Relaxed structures from a DFT study of acetic acid adsorbed on bare RuO2(110)

They can include metastable forms and reference structures, such as a clean host or a free molecule. Learned potentials proposed many of the starting structures, and made any amorphous part.

A slab (2 C, 4 H, 74 O and 36 Ru atoms, net moment 10 μB), relaxed in r2SCAN+rVV10 with the first 36 atoms held:
116
Lattice="11.253 0 0 -4.1649 10.4539 0 0 0 30" pbc="T T F"
O 0 0 5
O 8.683 1.742 5
O 6.114 3.484 5
O 3.544 5.227 5
O 0.975 6.969 5
O -1.594 8.711 5
O 2.367 0.725 6.229
Ru 4.341 0.871 6.229
Ru 9.967 0.871 6.229
O 6.316 1.017 6.229
O -0.202 2.467 6.229
Ru 1.772 2.613 6.229
Ru 7.398 2.613 6.229
O 3.747 2.759 6.229
O 8.481 4.21 6.229
Ru -0.797 4.356 6.229
Ru 4.829 4.356 6.229
O 1.177 4.501 6.229
O 5.911 5.952 6.229
Ru 2.26 6.098 6.229
Ru 7.886 6.098 6.229
O -1.392 6.244 6.229
O 3.342 7.694 6.229
Ru -0.31 7.84 6.229
Ru 5.316 7.84 6.229
O 7.29 7.986 6.229
O 0.773 9.436 6.229
Ru -2.879 9.582 6.229
Ru 2.747 9.582 6.229
O 4.721 9.728 6.229
O 0 0 7.457
O 8.683 1.742 7.457
O 6.114 3.484 7.457
O 3.544 5.227 7.457
O 0.975 6.969 7.457
O -1.594 8.711 7.457
O 4.339 0.868 8.101
O 1.771 2.61 8.099
O -0.802 4.358 8.104
O 7.886 6.098 8.105
O 5.32 7.837 8.104
O 2.745 9.58 8.099
Ru 3.055 1.74 9.325
Ru 0.486 3.483 9.32
Ru 9.159 5.235 9.339
Ru 6.613 6.961 9.339
Ru 4.031 8.71 9.32
Ru 1.461 10.451 9.325
O 1.971 0.145 9.383
O 6.707 1.593 9.375
Ru 8.681 1.742 9.415
O -0.598 1.887 9.378
O 4.138 3.335 9.375
Ru 6.112 3.482 9.415
O 8.085 3.632 9.382
O 1.571 5.078 9.374
Ru 3.545 5.224 9.415
O 5.521 5.37 9.382
O -1.001 6.824 9.382
Ru 0.975 6.965 9.412
O 2.95 7.112 9.378
O 7.684 8.565 9.382
Ru -1.595 8.711 9.419
O 0.38 8.854 9.383
O 5.111 10.308 9.374
Ru 7.085 10.453 9.412
O 4.341 0.869 10.564
O 1.77 2.611 10.565
O -0.798 4.357 10.554
O 7.889 6.102 10.61
O 5.318 7.841 10.554
O 2.746 9.58 10.565
O 11.239 -0.001 11.342
O 8.675 1.735 11.341
O 6.106 3.473 11.339
O 3.541 5.217 11.341
O 0.979 6.956 11.342
O -1.597 8.709 11.346
Ru 4.337 0.863 12.415
Ru 1.769 2.605 12.417
Ru -0.8 4.347 12.402
Ru 5.309 7.835 12.402
Ru 2.74 9.576 12.417
Ru 7.882 6.093 12.513
O 2.373 0.732 12.604
O 6.296 0.991 12.624
O -0.197 2.481 12.611
O 3.73 2.731 12.624
O 8.502 4.21 12.573
O 1.162 4.474 12.62
O 5.903 5.971 12.573
O -1.39 6.214 12.6
O 3.353 7.704 12.611
Ru -0.3 7.819 12.629
O 7.262 7.978 12.6
O 0.776 9.444 12.604
Ru -2.903 9.585 12.629
O 4.7 9.705 12.62
Ru 9.952 0.873 12.667
Ru 7.396 2.613 12.66
Ru 4.829 4.353 12.66
Ru 2.267 6.083 12.667
O 11.238 0.003 13.763
O 8.671 1.742 13.786
O 6.11 3.479 13.776
O 3.548 5.215 13.786
O 0.983 6.956 13.764
O -1.615 8.683 13.792
O 7.777 5.939 14.566
H -2.098 7.987 14.868
C 8.118 6.462 15.647
O -2.425 7.521 15.781
H 7.005 4.989 16.709
C 7.684 5.809 16.919
H 8.568 5.438 17.441
H 7.215 6.55 17.566

A slab (2 C, 4 H, 74 O and 36 Ru atoms, net moment 10.2 μB), relaxed in r2SCAN+rVV10 with the first 36 atoms held:
116
Lattice="11.253 0 0 -4.1649 10.4539 0 0 0 30" pbc="T T F"
O 0 0 5
O 8.683 1.742 5
O 6.114 3.484 5
O 3.544 5.227 5
O 0.975 6.969 5
O -1.594 8.711 5
O 2.367 0.725 6.229
Ru 4.341 0.871 6.229
Ru 9.967 0.871 6.229
O 6.316 1.017 6.229
O -0.202 2.467 6.229
Ru 1.772 2.613 6.229
Ru 7.398 2.613 6.229
O 3.747 2.759 6.229
O 8.481 4.21 6.229
Ru -0.797 4.356 6.229
Ru 4.829 4.356 6.229
O 1.177 4.501 6.229
O 5.911 5.952 6.229
Ru 2.26 6.098 6.229
Ru 7.886 6.098 6.229
O -1.392 6.244 6.229
O 3.342 7.694 6.229
Ru -0.31 7.84 6.229
Ru 5.316 7.84 6.229
O 7.29 7.986 6.229
O 0.773 9.436 6.229
Ru -2.879 9.582 6.229
Ru 2.747 9.582 6.229
O 4.721 9.728 6.229
O 0 0 7.457
O 8.683 1.742 7.457
O 6.114 3.484 7.457
O 3.544 5.227 7.457
O 0.975 6.969 7.457
O -1.594 8.711 7.457
O 4.342 0.87 8.101
O 1.774 2.612 8.1
O -0.801 4.358 8.105
O 7.886 6.098 8.105
O 5.318 7.838 8.104
O 2.746 9.582 8.1
Ru 3.058 1.742 9.325
Ru 0.488 3.484 9.32
Ru 9.162 5.233 9.338
Ru 6.609 6.964 9.336
Ru 4.032 8.711 9.321
Ru 1.462 10.453 9.326
Ru 0 0 9.415
O 1.973 0.147 9.377
O 6.71 1.595 9.38
Ru 8.684 1.741 9.416
O -0.595 1.887 9.377
O 4.138 3.338 9.379
Ru 6.113 3.483 9.416
O 8.087 3.63 9.384
O 1.571 5.08 9.375
Ru 3.544 5.227 9.416
O 5.52 5.371 9.382
O -1.001 6.824 9.382
Ru 0.976 6.968 9.414
O 2.95 7.114 9.375
O 7.684 8.565 9.379
Ru -1.596 8.713 9.414
O 0.38 8.856 9.381
O 5.114 10.307 9.376
O 4.342 0.87 10.566
O 1.773 2.612 10.565
O -0.793 4.355 10.555
O 7.883 6.102 10.598
O 5.316 7.841 10.559
O 2.747 9.582 10.566
O 8.686 1.73 11.342
O 6.107 3.477 11.341
O 3.538 5.227 11.345
O 0.985 6.967 11.339
O -1.598 8.721 11.338
O 7.084 10.453 11.345
Ru 4.342 0.87 12.417
Ru 1.776 2.604 12.417
Ru -0.793 4.34 12.402
Ru 5.311 7.835 12.408
Ru 2.748 9.579 12.417
Ru 7.882 6.096 12.487
O 2.381 0.736 12.625
O 6.304 0.995 12.617
O -0.187 2.477 12.606
Ru 7.401 2.61 12.646
O 3.736 2.738 12.622
O 8.504 4.21 12.565
O 1.166 4.471 12.613
O 5.907 5.972 12.577
O -1.391 6.224 12.572
O 3.349 7.707 12.623
Ru -0.306 7.848 12.63
O 7.263 7.973 12.599
O 0.786 9.456 12.61
O 4.708 9.705 12.626
Ru 9.969 0.866 12.669
Ru 4.828 4.36 12.658
Ru 2.256 6.088 12.668
Ru -2.891 9.575 12.663
O 11.251 0.001 13.787
O 8.687 1.748 13.784
O 6.12 3.484 13.768
O 3.538 5.22 13.783
O 0.95 6.948 13.777
O -1.602 8.691 13.765
H -1.102 6.013 14.527
O 7.818 5.928 14.609
O -1.346 5.294 15.151
C 8.588 5.237 15.281
H 8.247 3.257 15.807
C 8.122 4.242 16.271
H 7.069 4.395 16.484
H 8.735 4.269 17.171

A slab (2 C, 4 H, 74 O and 36 Ru atoms, net moment 9.1 μB), relaxed in r2SCAN+rVV10 with the first 36 atoms held:
116
Lattice="11.253 0 0 -4.1649 10.4539 0 0 0 30" pbc="T T F"
O 0 0 5
O 8.683 1.742 5
O 6.114 3.484 5
O 3.544 5.227 5
O 0.975 6.969 5
O -1.594 8.711 5
O 2.367 0.725 6.229
Ru 4.341 0.871 6.229
Ru 9.967 0.871 6.229
O 6.316 1.017 6.229
O -0.202 2.467 6.229
Ru 1.772 2.613 6.229
Ru 7.398 2.613 6.229
O 3.747 2.759 6.229
O 8.481 4.21 6.229
Ru -0.797 4.356 6.229
Ru 4.829 4.356 6.229
O 1.177 4.501 6.229
O 5.911 5.952 6.229
Ru 2.26 6.098 6.229
Ru 7.886 6.098 6.229
O -1.392 6.244 6.229
O 3.342 7.694 6.229
Ru -0.31 7.84 6.229
Ru 5.316 7.84 6.229
O 7.29 7.986 6.229
O 0.773 9.436 6.229
Ru -2.879 9.582 6.229
Ru 2.747 9.582 6.229
O 4.721 9.728 6.229
O 0 0 7.457
O 8.683 1.742 7.457
O 6.114 3.484 7.457
O 3.544 5.227 7.457
O 0.975 6.969 7.457
O -1.594 8.711 7.457
O 4.338 0.87 8.101
O 1.774 2.616 8.102
O -0.794 4.359 8.102
O 7.89 6.099 8.101
O 5.313 7.84 8.107
O 2.747 9.578 8.107
Ru 3.057 1.742 9.327
Ru 0.489 3.487 9.33
Ru -2.08 5.23 9.326
Ru 6.596 6.973 9.329
Ru 4.031 8.71 9.344
Ru 1.466 10.448 9.329
Ru -0.002 0.004 9.409
O 1.974 0.149 9.376
O 6.71 1.593 9.368
Ru 8.683 1.745 9.408
O -0.596 1.893 9.373
O 4.145 3.334 9.376
Ru 6.118 3.482 9.412
O 8.091 3.634 9.368
O 1.572 5.08 9.385
Ru 3.548 5.223 9.411
O 5.523 5.37 9.377
O -1.003 6.826 9.382
Ru 0.974 6.969 9.425
O 2.951 7.114 9.389
O 7.681 8.569 9.376
Ru -1.598 8.714 9.412
O 0.378 8.857 9.384
O 5.111 10.308 9.376
O 4.345 0.866 10.568
O 1.774 2.615 10.573
O -0.796 4.358 10.572
O 7.884 6.102 10.568
O 5.339 7.824 10.586
O 2.725 9.601 10.585
O 0.005 0.027 11.329
O 8.683 1.768 11.331
O 6.133 3.47 11.339
O 3.566 5.184 11.34
O 0.949 6.951 11.342
O -1.616 8.731 11.35
Ru 4.354 0.855 12.42
Ru 1.78 2.613 12.426
Ru -0.801 4.362 12.424
Ru 7.871 6.111 12.419
O 3.331 7.667 12.422
Ru 5.289 7.851 12.484
Ru 2.768 9.556 12.481
O 4.718 9.733 12.451
O 2.383 0.748 12.626
Ru 9.963 0.881 12.638
O 6.314 0.981 12.639
O -0.186 2.499 12.634
O 3.749 2.722 12.626
O 8.493 4.24 12.631
O 1.171 4.492 12.617
O 5.92 5.968 12.633
Ru 2.291 6.067 12.572
O -1.41 6.242 12.605
Ru -0.348 7.863 12.598
O 7.26 7.982 12.628
O 0.783 9.426 12.611
Ru 7.402 2.605 12.673
Ru 4.859 4.336 12.676
Ru -2.909 9.598 12.675
O 3.584 5.201 13.742
O 11.22 0.023 13.786
O 8.688 1.731 13.786
O 6.136 3.466 13.809
O -1.637 8.745 13.757
O 0.976 6.96 13.886
H 1.367 7.547 14.546
O 4.989 8.077 14.512
O 3.048 9.283 14.523
C 4.055 8.722 15.076
C 4.155 8.865 16.564
H 4.779 9.74 16.761
H 4.643 7.995 16.996
H 3.176 9.036 17.004

A slab (2 C, 4 H, 74 O and 36 Ru atoms, net moment 3.3 μB), relaxed in rev-vdW-DF2 with the first 36 atoms held:
116
Lattice="11.316 0 0 -4.1882 10.5124 0 0 0 30.168" pbc="T T F"
O 0 0 5.028
O 8.732 1.752 5.028
O 6.148 3.503 5.028
O 3.564 5.256 5.028
O 0.981 7.008 5.028
O -1.603 8.76 5.028
O 2.38 0.729 6.264
Ru 4.365 0.876 6.264
Ru 10.023 0.876 6.264
O 6.351 1.023 6.264
O -0.203 2.481 6.264
Ru 1.782 2.628 6.264
Ru 7.439 2.628 6.264
O 3.768 2.775 6.264
O 8.528 4.234 6.264
Ru -0.802 4.38 6.264
Ru 4.856 4.38 6.264
O 1.184 4.526 6.264
O 5.944 5.985 6.264
Ru 2.273 6.132 6.264
Ru 7.93 6.132 6.264
O -1.4 6.279 6.264
O 3.361 7.737 6.264
Ru -0.312 7.884 6.264
Ru 5.346 7.884 6.264
O 7.331 8.031 6.264
O 0.777 9.489 6.264
Ru -2.895 9.636 6.264
Ru 2.762 9.636 6.264
O 4.747 9.783 6.264
O 0 0 7.499
O 8.732 1.752 7.499
O 6.148 3.503 7.499
O 3.564 5.256 7.499
O 0.981 7.008 7.499
O -1.603 8.76 7.499
O 4.362 0.869 8.158
O 1.779 2.624 8.157
O -0.808 4.377 8.163
O 7.929 6.13 8.163
O 5.346 7.877 8.163
O 2.76 9.632 8.157
O 1.977 0.136 9.434
O 6.747 1.609 9.424
Ru 3.07 1.747 9.374
Ru 8.727 1.748 9.449
O -0.606 1.887 9.433
O 4.166 3.359 9.423
Ru 0.487 3.501 9.371
O 8.124 3.643 9.434
O 1.581 5.112 9.423
Ru 3.563 5.25 9.449
Ru 9.208 5.263 9.387
O 5.546 5.39 9.434
O -1.003 6.866 9.429
Ru 6.65 6.997 9.387
O 2.958 7.143 9.432
O 7.731 8.617 9.428
Ru 4.053 8.756 9.371
O 0.375 8.895 9.434
O 5.145 10.368 9.423
Ru 1.468 10.507 9.374
Ru 6.145 3.499 9.46
Ru 0.978 7.003 9.459
Ru -1.606 8.757 9.45
Ru 7.125 10.508 9.459
O 4.366 0.874 10.6
O 1.778 2.621 10.603
O -0.802 4.387 10.593
O 7.933 6.135 10.648
O 5.353 7.886 10.593
O 2.758 9.629 10.603
O 8.715 1.736 11.379
O 6.138 3.487 11.388
O 3.556 5.234 11.379
O 0.987 6.98 11.398
O -1.613 8.747 11.384
O 7.101 10.507 11.399
Ru 4.357 0.861 12.474
Ru 1.772 2.608 12.482
Ru -0.812 4.371 12.467
Ru 5.342 7.871 12.467
Ru 2.749 9.619 12.481
O 2.388 0.726 12.608
O 6.329 0.978 12.637
O -0.203 2.498 12.619
O 3.736 2.736 12.637
O 8.552 4.224 12.584
O 1.159 4.484 12.64
O 5.927 6.003 12.583
Ru 7.915 6.11 12.591
O -1.424 6.25 12.634
O 3.376 7.744 12.619
O 7.313 7.998 12.632
O 0.772 9.495 12.606
O 4.718 9.744 12.64
Ru 9.992 0.878 12.701
Ru 7.449 2.608 12.693
Ru 4.835 4.38 12.693
Ru 2.287 6.102 12.701
Ru -0.32 7.865 12.666
Ru -2.91 9.62 12.668
O 11.308 0.004 13.732
O 6.131 3.477 13.727
O 0.988 7.001 13.731
O 3.552 5.235 13.85
O 8.718 1.733 13.851
O -1.599 8.763 13.949
O 7.751 5.878 14.59
H -1.972 8.175 14.742
C 8.167 6.37 15.71
O -2.431 7.384 15.848
H 8.056 4.563 16.852
H 6.605 5.567 16.934
C 7.703 5.601 16.923
H 8.078 6.067 17.84

A slab (2 C, 4 H, 74 O and 36 Ru atoms, net moment 7.8 μB), relaxed in vdW-DF2 with the first 36 atoms held:
116
Lattice="11.6063 0 0 -4.2956 10.7821 0 0 0 30.942" pbc="T T F"
O 0 0 5.157
O 8.956 1.797 5.157
O 6.306 3.593 5.157
O 3.655 5.391 5.157
O 1.006 7.188 5.157
O -1.644 8.985 5.157
O 2.441 0.748 6.425
Ru 4.477 0.898 6.425
Ru 10.28 0.898 6.425
O 6.514 1.049 6.425
O -0.208 2.545 6.425
Ru 1.828 2.695 6.425
Ru 7.63 2.695 6.425
O 3.865 2.846 6.425
O 8.747 4.342 6.425
Ru -0.822 4.493 6.425
Ru 4.981 4.493 6.425
O 1.214 4.642 6.425
O 6.097 6.139 6.425
Ru 2.331 6.29 6.425
Ru 8.134 6.29 6.425
O -1.436 6.44 6.425
O 3.447 7.936 6.425
Ru -0.32 8.086 6.425
Ru 5.483 8.086 6.425
O 7.519 8.237 6.425
O 0.797 9.732 6.425
Ru -2.969 9.883 6.425
Ru 2.833 9.883 6.425
O 4.869 10.034 6.425
O 0 0 7.691
O 8.956 1.797 7.691
O 6.306 3.593 7.691
O 3.655 5.391 7.691
O 1.006 7.188 7.691
O -1.644 8.985 7.691
O 4.476 0.896 8.368
O 1.827 2.693 8.367
O -0.826 4.494 8.371
O 8.134 6.289 8.374
O 5.486 8.083 8.371
O 2.831 9.882 8.367
Ru 3.151 1.795 9.619
Ru 0.502 3.593 9.614
Ru 9.448 5.399 9.632
Ru 6.819 7.181 9.632
Ru 4.157 8.984 9.614
Ru 1.507 10.78 9.619
Ru 11.603 -0.001 9.698
O 2.031 0.145 9.675
O 6.921 1.649 9.671
Ru 8.954 1.796 9.699
O -0.619 1.943 9.671
O 4.271 3.446 9.671
Ru 6.305 3.592 9.7
O 8.337 3.741 9.676
O 1.623 5.242 9.668
Ru 3.656 5.389 9.699
O 5.691 5.535 9.676
O -1.03 7.043 9.675
Ru 1.006 7.185 9.699
O 3.039 7.332 9.671
O 7.929 8.838 9.675
Ru -1.645 8.985 9.702
O 0.389 9.128 9.675
O 5.275 10.636 9.668
O 4.477 0.897 10.884
O 1.826 2.693 10.886
O -0.822 4.495 10.874
O 8.136 6.293 10.926
O 5.485 8.087 10.874
O 2.831 9.881 10.886
O 11.595 0.003 11.677
O 8.951 1.791 11.679
O 6.302 3.588 11.677
O 3.652 5.384 11.679
O 1.012 7.178 11.677
O -1.646 8.983 11.682
Ru 4.475 0.893 12.8
Ru 1.826 2.689 12.807
Ru -0.825 4.487 12.788
Ru 5.479 8.082 12.788
Ru 2.827 9.879 12.807
O 8.775 4.348 12.941
O 6.092 6.167 12.94
Ru 8.131 6.286 12.891
O 2.455 0.76 12.964
Ru 10.271 0.898 13.036
O 6.494 1.019 12.976
O -0.197 2.567 12.967
Ru 7.631 2.696 13.031
O 3.845 2.816 12.976
Ru 4.982 4.492 13.031
O 1.192 4.612 12.973
Ru 2.334 6.28 13.036
O -1.439 6.408 12.96
O 3.463 7.955 12.967
Ru -0.316 8.075 13.011
O 7.491 8.222 12.96
O 0.803 9.75 12.964
Ru -2.982 9.883 13.011
O 4.848 10.002 12.973
O 11.602 0 14.139
O 6.301 3.586 14.149
O 1.007 7.184 14.139
O 8.947 1.79 14.16
O 3.652 5.38 14.16
O -1.674 8.942 14.194
O 8.014 6.117 15.036
H -2.213 8.154 15.411
C 8.351 6.623 16.13
O -2.524 7.704 16.288
H 7.279 5.112 17.204
C 7.906 5.972 17.419
H 8.785 5.665 17.989
H 7.362 6.699 18.024

A slab (2 C, 4 H, 74 O and 36 Ru atoms, net moment 4.5 μB), relaxed in rev-vdW-DF2 with the first 36 atoms held:
116
Lattice="11.316 0 0 -4.1882 10.5124 0 0 0 30.168" pbc="T T F"
O 0 0 5.028
O 8.732 1.752 5.028
O 6.148 3.503 5.028
O 3.564 5.256 5.028
O 0.981 7.008 5.028
O -1.603 8.76 5.028
O 2.38 0.729 6.264
Ru 4.365 0.876 6.264
Ru 10.023 0.876 6.264
O 6.351 1.023 6.264
O -0.203 2.481 6.264
Ru 1.782 2.628 6.264
Ru 7.439 2.628 6.264
O 3.768 2.775 6.264
O 8.528 4.234 6.264
Ru -0.802 4.38 6.264
Ru 4.856 4.38 6.264
O 1.184 4.526 6.264
O 5.944 5.985 6.264
Ru 2.273 6.132 6.264
Ru 7.93 6.132 6.264
O -1.4 6.279 6.264
O 3.361 7.737 6.264
Ru -0.312 7.884 6.264
Ru 5.346 7.884 6.264
O 7.331 8.031 6.264
O 0.777 9.489 6.264
Ru -2.895 9.636 6.264
Ru 2.762 9.636 6.264
O 4.747 9.783 6.264
O 0 0 7.499
O 8.732 1.752 7.499
O 6.148 3.503 7.499
O 3.564 5.256 7.499
O 0.981 7.008 7.499
O -1.603 8.76 7.499
O 4.363 0.878 8.161
O 1.784 2.627 8.16
O -0.801 4.381 8.16
O 7.932 6.131 8.161
O 5.345 7.885 8.165
O 2.763 9.634 8.164
Ru 0.003 0.001 9.447
O 1.984 0.138 9.427
O 6.752 1.612 9.425
Ru 3.075 1.752 9.378
O -0.604 1.893 9.429
O 4.169 3.364 9.427
Ru 0.491 3.504 9.379
O 8.129 3.645 9.424
O 1.582 5.117 9.43
Ru -2.094 5.258 9.376
O 5.544 5.395 9.43
O -1.001 6.868 9.427
Ru 0.978 7.008 9.45
Ru 6.632 7.012 9.38
O 2.96 7.149 9.431
O 7.732 8.62 9.426
Ru 4.055 8.761 9.387
O 0.377 8.899 9.429
O 5.148 10.375 9.43
Ru 1.476 10.507 9.379
Ru 8.732 1.755 9.455
Ru 6.149 3.503 9.451
Ru 3.563 5.255 9.452
Ru -1.603 8.759 9.456
O 4.372 0.867 10.606
O 1.784 2.633 10.609
O -0.803 4.379 10.607
O 7.928 6.14 10.606
O 5.362 7.871 10.616
O 2.747 9.653 10.616
O 0.02 0.01 11.374
O 8.729 1.776 11.384
O 6.156 3.499 11.385
O 3.577 5.222 11.39
O 0.958 7 11.382
O -1.622 8.767 11.398
Ru 4.383 0.861 12.488
Ru 1.788 2.631 12.487
Ru -0.809 4.384 12.481
Ru 7.92 6.145 12.489
O 3.346 7.72 12.482
Ru 5.311 7.906 12.535
Ru 2.798 9.611 12.533
O 4.757 9.793 12.498
O 2.409 0.755 12.641
O -0.182 2.507 12.633
O 3.765 2.738 12.639
O 8.534 4.27 12.642
O 1.163 4.517 12.633
O 5.957 6.024 12.644
Ru 2.282 6.119 12.643
O -1.416 6.265 12.631
O 7.293 8.012 12.643
O 0.811 9.495 12.634
Ru 10.035 0.877 12.668
O 6.343 0.981 12.651
Ru 7.434 2.622 12.704
Ru 4.877 4.377 12.695
Ru -0.316 7.894 12.664
Ru -2.918 9.646 12.697
O 3.564 5.251 13.737
O -1.612 8.765 13.737
O -0.001 0.012 13.814
O 8.742 1.747 13.762
O 6.149 3.503 13.817
O 0.988 7.005 14.015
H 1.437 7.667 14.579
O 5.024 8.121 14.589
O 3.065 9.336 14.604
C 4.079 8.765 15.155
C 4.174 8.895 16.65
H 4.79 9.783 16.865
H 4.673 8.021 17.081
H 3.184 9.049 17.093

A slab (2 C, 4 H, 74 O and 36 Ru atoms, net moment 6.7 μB), relaxed in vdW-DF2 with the first 36 atoms held:
116
Lattice="11.6063 0 0 -4.2956 10.7821 0 0 0 30.942" pbc="T T F"
O 0 0 5.157
O 8.956 1.797 5.157
O 6.306 3.593 5.157
O 3.655 5.391 5.157
O 1.006 7.188 5.157
O -1.644 8.985 5.157
O 2.441 0.748 6.425
Ru 4.477 0.898 6.425
Ru 10.28 0.898 6.425
O 6.514 1.049 6.425
O -0.208 2.545 6.425
Ru 1.828 2.695 6.425
Ru 7.63 2.695 6.425
O 3.865 2.846 6.425
O 8.747 4.342 6.425
Ru -0.822 4.493 6.425
Ru 4.981 4.493 6.425
O 1.214 4.642 6.425
O 6.097 6.139 6.425
Ru 2.331 6.29 6.425
Ru 8.134 6.29 6.425
O -1.436 6.44 6.425
O 3.447 7.936 6.425
Ru -0.32 8.086 6.425
Ru 5.483 8.086 6.425
O 7.519 8.237 6.425
O 0.797 9.732 6.425
Ru -2.969 9.883 6.425
Ru 2.833 9.883 6.425
O 4.869 10.034 6.425
O 0 0 7.691
O 8.956 1.797 7.691
O 6.306 3.593 7.691
O 3.655 5.391 7.691
O 1.006 7.188 7.691
O -1.644 8.985 7.691
O 4.475 0.898 8.371
O 1.83 2.696 8.37
O -0.821 4.495 8.37
O 8.136 6.29 8.371
O 5.481 8.086 8.376
O 2.834 9.881 8.376
Ru 3.155 1.796 9.621
Ru 0.504 3.595 9.625
Ru -2.147 5.394 9.621
Ru 6.801 7.193 9.627
Ru 4.158 8.985 9.635
Ru 1.514 10.775 9.627
Ru 0.001 0.003 9.693
O 2.035 0.147 9.667
O 6.924 1.649 9.667
Ru 8.956 1.801 9.694
O -0.617 1.946 9.67
O 4.276 3.444 9.666
Ru 6.308 3.592 9.696
O 8.341 3.743 9.665
O 1.622 5.246 9.676
Ru 3.658 5.388 9.692
O 5.691 5.536 9.669
O -1.029 7.043 9.674
Ru 1.004 7.187 9.705
O 3.038 7.334 9.679
O 7.926 8.841 9.667
Ru -1.647 8.986 9.695
O 0.389 9.13 9.676
O 5.277 10.638 9.672
O 4.484 0.889 10.89
O 1.83 2.699 10.892
O -0.822 4.495 10.892
O 8.13 6.298 10.889
O 5.504 8.073 10.902
O 2.814 9.9 10.902
O 0.015 0.014 11.664
O 8.955 1.821 11.669
O 6.315 3.588 11.675
O 3.677 5.352 11.671
O 0.983 7.178 11.688
O -1.667 8.999 11.68
Ru 4.493 0.883 12.812
Ru 1.836 2.697 12.812
Ru -0.826 4.501 12.809
Ru 8.122 6.303 12.813
O 3.432 7.91 12.805
O 4.872 10.042 12.83
Ru 5.449 8.107 12.868
Ru 2.864 9.854 12.865
O 2.47 0.774 12.981
Ru 10.281 0.905 12.997
O 6.504 1.005 12.993
O -0.188 2.577 12.977
Ru 7.63 2.687 13.039
O 3.861 2.807 12.98
O 8.759 4.381 12.984
Ru 5.005 4.486 13.038
O 1.204 4.635 12.963
O 6.111 6.174 12.986
Ru 2.362 6.261 12.959
O -1.453 6.435 12.961
Ru -0.349 8.11 12.985
O 7.484 8.218 12.985
O 0.819 9.732 12.97
Ru -2.991 9.892 13.038
O 11.598 0.013 14.146
O 8.961 1.794 14.136
O 3.672 5.377 14.108
O -1.668 9.001 14.121
O 6.312 3.59 14.171
O 1.003 7.168 14.332
H 1.414 7.778 14.97
O 5.128 8.338 14.975
O 3.158 9.557 14.987
C 4.173 8.979 15.543
C 4.256 9.094 17.055
H 4.868 9.969 17.29
H 4.74 8.215 17.476
H 3.267 9.24 17.485

A slab (72 O and 36 Ru atoms, net moment 3.4 μB), relaxed in rev-vdW-DF2 with the first 36 atoms held:
108
Lattice="11.316 0 0 -4.1882 10.5124 0 0 0 30.168" pbc="T T F"
O 0 0 5.028
O 8.732 1.752 5.028
O 6.148 3.503 5.028
O 3.564 5.256 5.028
O 0.981 7.008 5.028
O -1.603 8.76 5.028
O 2.38 0.729 6.264
Ru 4.365 0.876 6.264
Ru 10.023 0.876 6.264
O 6.351 1.023 6.264
O -0.203 2.481 6.264
Ru 1.782 2.628 6.264
Ru 7.439 2.628 6.264
O 3.768 2.775 6.264
O 8.528 4.234 6.264
Ru -0.802 4.38 6.264
Ru 4.856 4.38 6.264
O 1.184 4.526 6.264
O 5.944 5.985 6.264
Ru 2.273 6.132 6.264
Ru 7.93 6.132 6.264
O -1.4 6.279 6.264
O 3.361 7.737 6.264
Ru -0.312 7.884 6.264
Ru 5.346 7.884 6.264
O 7.331 8.031 6.264
O 0.777 9.489 6.264
Ru -2.895 9.636 6.264
Ru 2.762 9.636 6.264
O 4.747 9.783 6.264
O 0 0 7.499
O 8.732 1.752 7.499
O 6.148 3.503 7.499
O 3.564 5.256 7.499
O 0.981 7.008 7.499
O -1.603 8.76 7.499
O 4.366 0.875 8.158
O 1.781 2.627 8.158
O -0.802 4.379 8.158
O 7.93 6.131 8.158
O 5.345 7.884 8.158
O 2.762 9.635 8.158
Ru 5.658 -0.001 9.373
O 1.98 0.138 9.43
O 6.752 1.612 9.43
Ru 3.074 1.751 9.373
O -0.604 1.89 9.432
O 4.167 3.364 9.43
Ru 0.49 3.503 9.373
O 8.128 3.642 9.431
O 1.583 5.117 9.431
Ru -2.094 5.255 9.373
O 5.544 5.395 9.43
O -1 6.868 9.43
Ru 6.638 7.007 9.373
O 2.96 7.146 9.432
O 7.731 8.62 9.429
Ru 4.054 8.759 9.374
O 0.376 8.898 9.431
O 5.147 10.373 9.431
Ru 8.732 1.751 9.459
Ru 6.147 3.503 9.457
Ru 3.564 5.255 9.458
Ru 0.98 7.007 9.458
Ru -1.604 8.759 9.457
Ru -4.188 10.511 9.457
O 4.366 0.875 10.601
O 1.782 2.627 10.601
O -0.802 4.379 10.601
O 7.93 6.131 10.601
O 5.346 7.883 10.601
O 2.762 9.636 10.601
O 11.313 0 11.39
O 8.731 1.75 11.392
O 6.148 3.502 11.389
O 3.561 5.256 11.39
O 0.981 7.005 11.392
O -1.603 8.758 11.389
Ru 4.365 0.874 12.478
Ru 1.782 2.626 12.478
Ru -0.803 4.378 12.479
Ru 7.929 6.131 12.478
Ru 5.345 7.882 12.478
Ru 2.761 9.635 12.479
O 2.396 0.751 12.625
O 6.334 0.997 12.628
O -0.188 2.503 12.625
O 3.751 2.749 12.628
O 8.544 4.256 12.627
O 1.166 4.501 12.628
O 5.96 6.007 12.626
O -1.418 6.254 12.627
O 3.376 7.76 12.627
O 7.315 8.006 12.626
O 0.791 9.512 12.626
O 4.731 9.757 12.627
Ru 10.026 0.873 12.698
Ru 7.437 2.628 12.703
Ru 4.857 4.377 12.703
Ru 2.271 6.131 12.699
Ru -0.316 7.885 12.7
Ru -2.895 9.634 12.702
O 8.731 1.751 13.786
O 6.148 3.502 13.801
O 3.564 5.254 13.79
O 0.977 7.008 13.788
O -1.605 8.759 13.801
O -4.187 10.51 13.795
